Relaxed structures: NaLuRuH6

In NaLuRuH6, every Na atom was replaced by Li, K, Rb or Cs. Each began in the structure of NaLuRuH6, and the atoms and the lattice relaxed within its symmetry.

NaLuRuH6 (F-43m), relaxed in r2SCAN+D3(BJ)-ATM (our DFT code):
{"group": "F-43m", "cell": {"a": 6.855}, "sites": [["H", "24g", 0.0034, 0.25, 0.25], ["Lu", "4b", 0, 0, 0.5], ["Na", "4a", 0, 0, 0], ["Ru", "4c", 0.25, 0.25, 0.25]]}

NaLuRuH6 (F-43m), relaxed in vdW-DF2 (SIESTA):
{"group": "F-43m", "cell": {"a": 7.044}, "sites": [["H", "24g", 0.0042, 0.25, 0.75], ["Lu", "4b", 0, 0, 0.5], ["Na", "4a", 0, 0, 0], ["Ru", "4d", 0.25, 0.25, 0.75]]}

LiLuRuH6 (F-43m), relaxed in PBEsol (our DFT code):
{"group": "F-43m", "cell": {"a": 6.662}, "sites": [["H", "24g", 0.0037, 0.25, 0.75], ["Li", "4a", 0, 0, 0], ["Lu", "4b", 0, 0, 0.5], ["Ru", "4c", 0.25, 0.25, 0.25]]}

LiLuRuH6 (F-43m), relaxed in r2SCAN+D3(BJ)-ATM (our DFT code):
{"group": "F-43m", "cell": {"a": 6.696}, "sites": [["H", "24g", 0.0014, 0.25, 0.75], ["Li", "4a", 0, 0, 0], ["Lu", "4b", 0, 0, 0.5], ["Ru", "4c", 0.25, 0.25, 0.25]]}

LiLuRuH6 (F-43m), relaxed in vdW-DF2 (SIESTA):
{"group": "F-43m", "cell": {"a": 6.892}, "sites": [["H", "24g", 0, 0.25, 0.75], ["Li", "4a", 0, 0, 0], ["Lu", "4b", 0, 0, 0.5], ["Ru", "4c", 0.25, 0.25, 0.25]]}

KLuRuH6 (F-43m), relaxed in PBEsol (our DFT code):
{"group": "F-43m", "cell": {"a": 7.134}, "sites": [["H", "24g", 0.0105, 0.25, 0.75], ["K", "4a", 0, 0, 0], ["Lu", "4b", 0, 0, 0.5], ["Ru", "4d", 0.25, 0.25, 0.75]]}

KLuRuH6 (F-43m), relaxed in r2SCAN+D3(BJ)-ATM (our DFT code):
{"group": "F-43m", "cell": {"a": 7.159}, "sites": [["H", "24g", 0.0117, 0.25, 0.75], ["K", "4a", 0, 0, 0], ["Lu", "4b", 0, 0, 0.5], ["Ru", "4d", 0.25, 0.25, 0.75]]}

KLuRuH6 (F-43m), relaxed in vdW-DF2 (SIESTA):
{"group": "F-43m", "cell": {"a": 7.365}, "sites": [["H", "24g", 0.0125, 0.25, 0.75], ["K", "4a", 0, 0, 0], ["Lu", "4b", 0, 0, 0.5], ["Ru", "4d", 0.25, 0.25, 0.75]]}

RbLuRuH6 (F-43m), unstable to distortion according to a learned potential, relaxed in PBEsol (our DFT code):
{"group": "F-43m", "cell": {"a": 7.32}, "sites": [["H", "24g", 0.0158, 0.25, 0.25], ["Lu", "4b", 0, 0, 0.5], ["Rb", "4a", 0, 0, 0], ["Ru", "4c", 0.25, 0.25, 0.25]]}

RbLuRuH6 (F-43m), unstable to distortion according to a learned potential, relaxed in r2SCAN+D3(BJ)-ATM (our DFT code):
{"group": "F-43m", "cell": {"a": 7.351}, "sites": [["H", "24g", 0.0171, 0.25, 0.75], ["Lu", "4b", 0, 0, 0.5], ["Rb", "4a", 0, 0, 0], ["Ru", "4d", 0.25, 0.25, 0.75]]}

RbLuRuH6 (F-43m), unstable to distortion according to a learned potential, relaxed in vdW-DF2 (SIESTA):
{"group": "F-43m", "cell": {"a": 7.579}, "sites": [["H", "24g", 0.0182, 0.25, 0.75], ["Lu", "4b", 0, 0, 0.5], ["Rb", "4a", 0, 0, 0], ["Ru", "4d", 0.25, 0.25, 0.75]]}

CsLuRuH6 (F-43m), unstable to distortion according to a learned potential, relaxed in PBEsol (our DFT code):
{"group": "F-43m", "cell": {"a": 7.576}, "sites": [["Cs", "4a", 0, 0, 0], ["H", "24g", 0.023, 0.25, 0.25], ["Lu", "4b", 0, 0, 0.5], ["Ru", "4c", 0.25, 0.25, 0.25]]}

CsLuRuH6 (F-43m), unstable to distortion according to a learned potential, relaxed in r2SCAN+D3(BJ)-ATM (our DFT code):
{"group": "F-43m", "cell": {"a": 7.625}, "sites": [["Cs", "4a", 0, 0, 0], ["H", "24g", 0.0246, 0.25, 0.25], ["Lu", "4b", 0, 0, 0.5], ["Ru", "4c", 0.25, 0.25, 0.25]]}

CsLuRuH6 (F-43m), unstable to distortion according to a learned potential, relaxed in vdW-DF2 (SIESTA):
{"group": "F-43m", "cell": {"a": 7.871}, "sites": [["Cs", "4a", 0, 0, 0], ["H", "24g", 0.0257, 0.25, 0.75], ["Lu", "4b", 0, 0, 0.5], ["Ru", "4d", 0.25, 0.25, 0.75]]}
